Relaxed point defects in MgZnSi2As4 (I-4)

Each is one defect in a periodic cell, named by the atoms that it adds and removes. Nearby atoms may have rearranged, and its site needn't be the most stable one. Unless it was free, the lattice is the bulk crystal's, which may come from another functional.

Cu in place of one Zn atom (As48CuMg12Si24Zn11, charge +1, atomic moments summing to 1.2 μB), loosely relaxed in r2SCAN:
96
Lattice="-8.6127 -8.6127 -5.4465 8.6127 -8.6127 -5.4465 5.7418 -5.7418 10.8931" pbc="T T T"
Mg 0.002 -17.214 -10.846
As 1.559 -15.715 -9.408
Cu 0.004 -14.354 -8.149
As 1.365 -12.788 -6.9
As 1.396 -18.536 -6.834
As -4.347 -12.778 -6.831
Mg -2.832 -14.354 -5.48
Mg 2.843 -14.366 -5.476
Si 0.005 -11.488 -5.452
Si 0.01 -17.228 -5.445
Si 5.737 -11.5 -5.449
Mg -2.87 -8.606 -5.426
Mg 2.868 -8.609 -5.441
As -1.286 -12.883 -4.051
As 4.425 -12.884 -4.053
As 4.444 -18.616 -4.04
As 1.298 -15.835 -4.045
As -4.443 -10.099 -4.045
As 1.301 -10.096 -4.049
As 7.031 -10.11 -4.047
As -1.287 -7.131 -4.043
As 4.441 -7.13 -4.039
Zn 2.874 -17.223 -2.715
Si 0.005 -14.359 -2.714
Si 5.73 -14.372 -2.719
Zn -2.86 -11.49 -2.723
Zn 2.87 -11.485 -2.716
Zn 8.615 -11.494 -2.722
Si -5.734 -8.631 -2.708
Si 0.003 -8.618 -2.718
Si 5.734 -8.629 -2.727
Zn -2.868 -5.749 -2.717
Zn 2.866 -5.736 -2.711
As 7.261 -7.321 -1.462
As 4.268 -21.391 -1.379
As -1.472 -15.652 -1.386
As 4.262 -15.666 -1.368
As 1.48 -13.059 -1.395
As 7.21 -13.059 -1.399
As -1.471 -9.917 -1.394
As 4.273 -9.92 -1.381
As -4.262 -7.323 -1.39
As 1.483 -7.326 -1.396
As -1.474 -4.175 -1.39
Si 2.886 -20.095 0.033
Mg 5.739 -17.249 0.045
Si -2.863 -14.352 0.007
Si 2.865 -14.353 0.012
Si 8.617 -14.352 -0.006
Mg 0.009 -11.487 0.007
Mg 5.745 -11.494 0.025
Si -2.869 -8.627 0.003
Si 2.872 -8.62 0.003
Mg 0.002 -5.757 0.004
Si 2.87 -2.869 0.009
As 1.566 -15.743 1.404
As 7.311 -15.73 1.398
As -1.573 -12.959 1.404
As 4.153 -12.961 1.412
As 9.907 -12.962 1.409
As 1.576 -10.003 1.409
As 7.322 -10 1.405
As -1.583 -7.229 1.4
As 4.189 -7.229 1.381
As 1.576 -4.271 1.396
As 4.18 -18.733 1.498
Si 2.866 -17.203 2.744
Si 8.613 -17.214 2.709
Zn 11.49 -14.359 2.735
Zn -0.003 -14.349 2.735
Zn 5.737 -14.343 2.736
Si -2.868 -11.485 2.732
Si 2.865 -11.479 2.744
Si 8.624 -11.478 2.743
Zn -0.003 -8.612 2.728
Zn 5.747 -8.611 2.735
Si 2.891 -5.741 2.717
As 1.403 -7.041 4.046
As 4.356 -4.445 4.049
As 4.35 -15.919 4.066
As 10.083 -15.932 4.058
As 1.386 -12.781 4.073
As 7.135 -12.767 4.059
As -1.402 -10.182 4.061
As 4.352 -10.184 4.056
As 10.107 -10.181 4.066
Si -0.021 -11.484 5.468
Si 5.745 -11.473 5.462
Mg 2.876 -8.616 5.455
Mg 8.616 -8.618 5.457
Mg 2.884 -2.886 5.462
As 1.295 -10.097 6.851
As 7.037 -10.081 6.859
As 4.448 -7.132 6.851
Si 5.741 -8.607 8.19
As 7.218 -7.299 9.518

Cu in place of one Zn atom (As48CuMg12Si24Zn11, atomic moments summing to 0.6 μB), relaxed in r2SCAN:
96
Lattice="-8.6127 -8.6127 -5.4465 8.6127 -8.6127 -5.4465 5.7418 -5.7418 10.8931" pbc="T T T"
Mg 0 -17.203 -10.837
As 1.57 -15.721 -9.414
Cu 0.007 -14.353 -8.167
As 1.373 -12.786 -6.925
As 1.41 -18.537 -6.841
As -4.356 -12.773 -6.837
Si 0.004 -17.221 -5.479
Mg -2.842 -14.364 -5.492
Mg 2.841 -14.357 -5.491
Si 0.005 -11.495 -5.48
Si 5.738 -11.494 -5.442
Mg -2.871 -8.609 -5.435
As 1.295 -15.836 -4.063
As -1.29 -12.882 -4.069
As 4.427 -12.892 -4.06
As 1.294 -10.101 -4.065
As 4.45 -18.622 -4.04
As -4.439 -10.101 -4.049
As 7.024 -10.103 -4.043
As -1.291 -7.13 -4.048
As 4.431 -7.141 -4.048
Zn 2.867 -17.225 -2.724
Si 0 -14.359 -2.733
Si 5.731 -14.37 -2.717
Zn -2.86 -11.495 -2.73
Zn 2.865 -11.489 -2.728
Zn 8.611 -11.486 -2.72
Si -5.726 -8.626 -2.718
Si -0.001 -8.622 -2.728
Si 5.724 -8.625 -2.721
Zn -2.871 -5.741 -2.718
Zn 2.865 -5.74 -2.718
As 7.248 -7.313 -1.481
As 4.267 -21.392 -1.373
As -1.476 -15.652 -1.399
As 4.264 -15.674 -1.372
As 1.475 -13.065 -1.404
As 7.212 -13.062 -1.399
As -1.473 -9.917 -1.397
As 4.261 -9.925 -1.388
As -4.255 -7.326 -1.391
As 1.476 -7.329 -1.4
As -1.473 -4.168 -1.388
Si 2.876 -20.093 0.034
Si -2.867 -14.353 0.002
Si 2.862 -14.358 0.002
Si 8.617 -14.351 -0.005
Mg 0.006 -11.49 0.002
Mg 5.742 -11.492 0.014
Si -2.866 -8.623 0.006
Si 2.869 -8.621 0
Mg 0.002 -5.752 0.003
Si 2.867 -2.868 0.007
Mg 5.739 -17.258 0.056
As 1.559 -15.74 1.398
As 7.324 -15.738 1.396
As -1.578 -12.958 1.402
As 4.152 -12.965 1.401
As 9.911 -12.963 1.402
As 1.573 -10.005 1.405
As 7.326 -9.997 1.387
As -1.578 -7.226 1.402
As 4.18 -7.222 1.375
As 1.577 -4.267 1.397
As 4.17 -18.735 1.487
Si 2.856 -17.211 2.731
Si 8.63 -17.211 2.722
Zn 5.737 -14.351 2.725
Zn -0.008 -14.346 2.733
Zn 11.489 -14.349 2.736
Si -2.87 -11.483 2.742
Si 2.864 -11.484 2.737
Si 8.621 -11.477 2.726
Zn -0.002 -8.613 2.735
Zn 5.744 -8.616 2.717
Si 2.885 -5.742 2.715
As 7.134 -12.77 4.048
As 4.349 -10.186 4.048
As 1.405 -7.036 4.047
As 4.356 -4.448 4.046
As 4.34 -15.921 4.052
As 10.097 -15.927 4.06
As 1.386 -12.78 4.07
As -1.395 -10.186 4.07
As 10.1 -10.185 4.06
Mg 8.607 -14.354 5.44
Mg 2.882 -8.609 5.448
Mg 8.611 -8.616 5.447
Si -0.008 -11.484 5.48
Si 5.743 -11.475 5.45
Mg 2.882 -2.881 5.455
As 1.308 -10.081 6.844
As 4.45 -7.128 6.849
As 7.034 -10.081 6.853
Si 5.74 -8.6 8.187
As 7.213 -7.298 9.521

Mn in place of one Si atom (As24Mg6MnSi11Zn6, charge +3, atomic moments summing to 2.4 μB), relaxed in r2SCAN:
48
Lattice="2.8709 -8.6127 -5.4465 2.8709 8.6127 -5.4465 8.6127 -2.8709 5.4465" pbc="T T T"
Zn 5.662 -2.869 -8.194
Zn 5.735 2.862 -8.15
As 4.355 -4.435 -6.86
As 7.121 -1.32 -6.926
As 4.362 1.296 -6.819
Mg 8.623 -2.918 -5.55
Si 5.761 -0.057 -5.46
Si 5.71 -5.742 -5.422
Si 11.466 0.01 -5.431
Mg 2.906 2.87 -5.364
Mg 8.569 2.856 -5.359
As 7.052 -4.337 -4.091
As 12.774 -4.305 -4.067
As 10.186 -1.458 -4.106
As 4.459 -1.424 -4.051
As 4.414 -7.131 -4.042
As 7.012 1.267 -3.98
As 4.52 4.449 -4.01
Zn 2.857 -0.061 -2.758
Si 5.751 -8.581 -2.719
Zn 8.595 -5.759 -2.724
Si 5.767 -2.906 -2.698
Si 11.475 -2.88 -2.676
Zn 8.714 -0.068 -2.713
Mn 5.743 2.859 -2.75
Si 11.479 2.854 -2.679
As 4.185 1.616 -1.456
As 7.315 4.12 -1.498
As 9.996 -9.871 -1.388
As 7.199 -7.272 -1.372
As 4.254 -4.186 -1.394
As 9.954 -4.169 -1.402
As 1.482 -1.559 -1.405
As 7.268 -1.599 -1.408
As 10.01 1.546 -1.367
Mg 5.767 0.038 -0.09
Mg 11.462 -5.764 0.003
Si 2.898 -2.828 -0.036
Si 8.627 2.866 0.029
Si 8.608 -2.885 0.058
As 9.891 -7.22 1.418
As 7.309 -4.285 1.433
As 9.907 -1.469 1.419
As 4.184 -1.429 1.367
As 7.304 1.483 1.378
Zn 5.785 -2.773 2.682
Si 8.602 0.01 2.73
Mg 8.609 -2.849 5.426

Mn in place of one Si atom (As24Mg6MnSi11Zn6, charge +1, atomic moments summing to 2.4 μB), relaxed in r2SCAN:
48
Lattice="2.8709 -8.6127 -5.4465 2.8709 8.6127 -5.4465 8.6127 -2.8709 5.4465" pbc="T T T"
Zn 5.701 -2.868 -8.172
Zn 5.72 2.866 -8.146
As 7.158 -1.337 -6.881
As 4.353 -4.44 -6.843
As 4.34 1.285 -6.824
Mg 8.616 -2.92 -5.49
Si 5.754 -0.044 -5.482
Mg 2.877 -8.599 -5.447
Si 5.713 -5.743 -5.423
Si 11.465 0.005 -5.445
Mg 2.889 2.87 -5.41
Mg 8.583 2.87 -5.388
As 7.033 -4.352 -4.057
As 12.785 -4.338 -4.062
As 4.468 -1.414 -4.055
As 10.198 -1.443 -4.077
As 4.481 4.417 -4.055
As 4.425 -7.13 -4.026
As 7.029 1.295 -4.028
Zn 2.874 -0.034 -2.768
Mn 5.742 2.859 -2.758
Si 5.746 -8.598 -2.721
Zn 8.59 -5.745 -2.722
Si 5.756 -2.886 -2.713
Si 11.482 -2.894 -2.704
Zn 8.679 -0.059 -2.72
Si 11.487 2.865 -2.72
As 10.012 -9.886 -1.377
As 7.204 -7.291 -1.372
As 4.265 -4.179 -1.388
As 9.994 -4.181 -1.39
As 7.23 -1.575 -1.392
As 1.472 -1.549 -1.411
As 4.21 1.603 -1.423
As 10.006 1.571 -1.395
As 7.285 4.139 -1.449
Mg 5.757 0.035 -0.05
Mg 11.466 -5.751 0.009
Si 8.61 -2.883 0.005
Si 2.886 -2.833 -0.037
Si 8.627 2.86 0.019
As 9.899 -7.232 1.409
As 7.309 -4.261 1.416
As 9.901 -1.472 1.399
As 4.177 -1.442 1.377
As 7.307 1.485 1.4
Zn 5.77 -2.8 2.701
Si 8.609 0.005 2.723

Mn in place of one Si atom (As24Mg6MnSi11Zn6, charge -1, atomic moments summing to 3.7 μB), relaxed in r2SCAN:
48
Lattice="2.8709 -8.6127 -5.4465 2.8709 8.6127 -5.4465 8.6127 -2.8709 5.4465" pbc="T T T"
Zn 5.768 -2.886 -8.193
Si 8.612 0 -8.162
Zn 5.705 2.872 -8.091
As 7.179 -1.36 -6.854
As 4.34 -4.426 -6.848
As 4.368 1.242 -6.781
Mg 8.672 -2.952 -5.484
Mg 2.869 -8.602 -5.439
Si 5.655 -5.788 -5.418
Si 5.81 -0.077 -5.436
Mg 8.577 2.832 -5.397
Mg 2.916 2.865 -5.411
As 7.015 -4.373 -4.084
As 4.433 -1.424 -4.056
As 10.21 -1.431 -4.061
As 7.049 1.302 -4.056
As 4.455 4.406 -4.084
As 4.376 -7.136 -3.975
As 12.823 -4.347 -4.013
Zn 8.607 -5.753 -2.766
Zn 8.649 -0.027 -2.757
Si 5.736 -2.897 -2.74
Si 11.51 -2.881 -2.709
Zn 2.83 -0.041 -2.72
Mn 5.734 2.855 -2.684
Si 11.461 2.863 -2.72
As 10.04 -9.862 -1.391
As 7.228 -7.301 -1.393
As 4.263 -4.158 -1.365
As 9.99 -4.169 -1.415
As 1.447 -1.574 -1.406
As 7.216 -1.583 -1.418
As 4.095 1.582 -1.419
As 10.017 1.551 -1.383
As 7.353 4.207 -1.439
Mg 5.716 0.071 -0.109
Si 8.612 -8.607 0.003
Mg 11.451 -5.747 -0.004
Si 8.599 -2.875 -0.016
Si 2.87 -2.828 0.001
Si 8.661 2.924 -0.01
As 7.324 1.503 1.333
As 9.902 -7.226 1.423
As 7.306 -4.253 1.391
As 9.894 -1.472 1.386
As 4.2 -1.415 1.372
Zn 5.786 -2.791 2.738
Si 8.611 0.036 2.695

Mn in place of one Si atom (As24Mg6MnSi11Zn6, charge -3, atomic moments summing to 4 μB), loosely relaxed in r2SCAN:
48
Lattice="2.8709 -8.6127 -5.4465 2.8709 8.6127 -5.4465 8.6127 -2.8709 5.4465" pbc="T T T"
Mg 5.74 0.014 -10.86
Zn 5.814 -2.925 -8.215
Zn 5.68 2.865 -8.105
As 4.348 -4.452 -6.849
As 7.194 -1.371 -6.846
As 4.35 1.25 -6.771
Si 5.833 -0.056 -5.458
Mg 2.894 2.932 -5.459
Si 5.66 -5.825 -5.423
Mg 8.684 -2.923 -5.427
Mg 8.573 2.84 -5.423
As 7.005 -4.385 -4.078
As 4.441 -1.392 -4.065
As 7.063 1.312 -4.082
As 4.46 4.398 -4.134
As 12.839 -4.366 -3.978
As 10.231 -1.392 -4.029
As 4.368 -7.122 -3.94
Zn 8.604 -5.758 -2.772
Si 5.712 -2.905 -2.755
Zn 8.612 -0.006 -2.786
Si 5.757 -8.637 -2.735
Si 11.519 -2.876 -2.716
Zn 2.84 0.008 -2.734
Mn 5.737 2.862 -2.681
As 10.042 -9.889 -1.395
As 7.234 -7.314 -1.387
As 4.243 -4.158 -1.377
As 9.992 -4.167 -1.412
As 7.199 -1.576 -1.434
As 1.433 -1.535 -1.435
As 9.989 1.583 -1.41
As 7.333 4.213 -1.355
As 4.134 1.529 -1.344
Si 8.643 -8.605 0
Mg 11.478 -5.747 -0.009
Si 8.59 -2.856 -0.032
Si 2.83 -2.827 -0.028
Mg 5.7 0.028 -0.037
Si 8.663 2.939 0.007
As 9.924 -7.218 1.431
As 7.292 -4.233 1.378
As 4.197 -1.49 1.401
As 9.913 -1.464 1.352
As 7.331 1.5 1.355
Si 8.577 -5.727 2.694
Zn 5.757 -2.85 2.748
Si 8.618 0.012 2.688

Mn in place of one Si atom (As24Mg6MnSi11Zn6, charge -2, atomic moments summing to 4.3 μB), relaxed in r2SCAN:
48
Lattice="2.8709 -8.6127 -5.4465 2.8709 8.6127 -5.4465 8.6127 -2.8709 5.4465" pbc="T T T"
Mg 5.74 -0.001 -10.882
Zn 5.787 -2.901 -8.205
Si 8.617 -0.021 -8.161
Zn 5.707 2.864 -8.086
As 7.182 -1.376 -6.852
As 4.347 -4.44 -6.839
As 4.363 1.241 -6.772
Mg 2.906 2.919 -5.451
Si 5.677 -5.818 -5.433
Mg 8.679 -2.932 -5.44
Si 5.832 -0.07 -5.446
Mg 8.565 2.822 -5.417
As 7 -4.374 -4.076
As 4.442 -1.408 -4.065
As 7.074 1.281 -4.072
As 4.432 4.419 -4.123
As 4.385 -7.143 -3.971
As 12.828 -4.356 -3.993
As 10.226 -1.41 -4.036
Zn 8.61 -5.753 -2.773
Zn 8.632 -0.023 -2.769
Si 5.72 -2.895 -2.735
Si 11.519 -2.88 -2.712
Zn 2.856 0.018 -2.732
Mn 5.749 2.872 -2.715
Si 11.455 2.875 -2.731
Zn 8.621 5.776 -2.679
As 1.452 -1.534 -1.455
As 10.04 -9.875 -1.397
As 7.236 -7.309 -1.399
As 9.989 -4.163 -1.414
As 4.242 -4.145 -1.359
As 7.207 -1.579 -1.414
As 4.147 1.55 -1.367
As 9.997 1.567 -1.408
As 7.333 4.207 -1.361
Mg 5.696 0.042 -0.055
Si 8.625 -8.609 0.002
Mg 11.467 -5.742 -0.01
Si 8.592 -2.865 -0.015
Si 2.808 -2.819 -0.016
Si 8.663 2.932 0
As 7.334 1.493 1.344
As 9.912 -7.218 1.419
As 7.293 -4.257 1.379
As 4.177 -1.462 1.385
As 9.905 -1.453 1.357
Si 8.621 0.03 2.696

Mn in place of one Si atom (As24Mg6MnSi11Zn6, atomic moments summing to 3.1 μB), loosely relaxed in r2SCAN:
48
Lattice="2.8709 -8.6127 -5.4465 2.8709 8.6127 -5.4465 8.6127 -2.8709 5.4465" pbc="T T T"
Zn 5.748 -2.862 -8.159
Zn 5.717 2.872 -8.117
As 4.342 -4.425 -6.862
As 7.175 -1.317 -6.847
As 4.351 1.268 -6.806
Si 5.685 -5.765 -5.45
Mg 8.651 -2.951 -5.521
Mg 2.872 -8.592 -5.448
Si 5.751 -0.056 -5.435
Mg 2.908 2.867 -5.391
Mg 8.579 2.865 -5.377
As 7.035 -4.375 -4.091
As 4.429 -1.444 -4.059
As 10.197 -1.442 -4.09
As 4.405 -7.123 -4.015
As 12.816 -4.336 -4.032
As 7.028 1.319 -4.025
As 4.487 4.385 -4.038
Si 5.744 -8.586 -2.72
Zn 8.6 -5.743 -2.737
Si 5.743 -2.905 -2.743
Si 11.492 -2.882 -2.71
Zn 2.816 -0.084 -2.734
Zn 8.653 -0.055 -2.735
Mn 5.753 2.852 -2.659
Si 11.469 2.856 -2.709
As 4.117 1.563 -1.477
As 7.369 4.175 -1.487
As 10.039 -9.853 -1.385
As 7.213 -7.286 -1.373
As 4.266 -4.172 -1.374
As 9.993 -4.172 -1.403
As 1.445 -1.591 -1.379
As 7.214 -1.597 -1.414
As 10.012 1.538 -1.388
Mg 5.736 0.065 -0.11
Si 8.606 -8.6 0.001
Mg 11.445 -5.762 -0.005
Si 8.602 -2.879 -0.008
Si 2.892 -2.839 0.009
Si 8.665 2.898 0
As 7.309 1.508 1.348
As 9.894 -7.232 1.424
As 7.313 -4.25 1.419
As 9.894 -1.485 1.396
As 4.199 -1.403 1.374
Zn 5.798 -2.759 2.732
Si 8.608 0.032 2.691

Mn in place of one Si atom (As24Mg6MnSi11Zn6, charge +2, atomic moments summing to 1.9 μB), relaxed in r2SCAN:
48
Lattice="2.8709 -8.6127 -5.4465 2.8709 8.6127 -5.4465 8.6127 -2.8709 5.4465" pbc="T T T"
Zn 5.671 -2.858 -8.182
Zn 5.719 2.865 -8.153
As 4.356 -4.437 -6.852
As 7.148 -1.329 -6.91
As 4.347 1.296 -6.814
Mg 8.616 -2.91 -5.519
Si 5.758 -0.054 -5.484
Si 11.461 0.008 -5.451
Mg 2.874 -8.596 -5.448
Si 5.709 -5.74 -5.43
Mg 2.891 2.871 -5.375
Mg 8.576 2.866 -5.372
As 7.052 -4.356 -4.081
As 12.772 -4.317 -4.057
As 10.195 -1.452 -4.093
As 4.423 -7.125 -4.03
As 4.468 -1.414 -4.048
As 7.015 1.273 -4.005
As 4.509 4.444 -4.024
Zn 2.861 -0.056 -2.761
Mn 5.744 2.859 -2.755
Si 5.748 -8.583 -2.727
Zn 8.584 -5.752 -2.724
Si 5.772 -2.903 -2.717
Si 11.47 -2.881 -2.682
Zn 8.702 -0.064 -2.719
Si 11.484 2.853 -2.696
As 7.301 4.131 -1.479
As 10.012 -9.885 -1.374
As 7.191 -7.281 -1.364
As 4.262 -4.182 -1.399
As 9.98 -4.187 -1.388
As 1.473 -1.555 -1.404
As 7.249 -1.589 -1.404
As 4.198 1.611 -1.443
As 10.006 1.555 -1.375
Mg 5.77 0.039 -0.072
Mg 11.467 -5.759 0.01
Si 8.61 -2.889 0.026
Si 2.897 -2.831 -0.046
Si 8.626 2.869 0.023
As 9.888 -7.229 1.409
As 7.314 -4.275 1.429
As 9.895 -1.474 1.414
As 4.181 -1.439 1.37
As 7.312 1.489 1.39
Zn 5.786 -2.78 2.688
Si 8.602 0.01 2.732
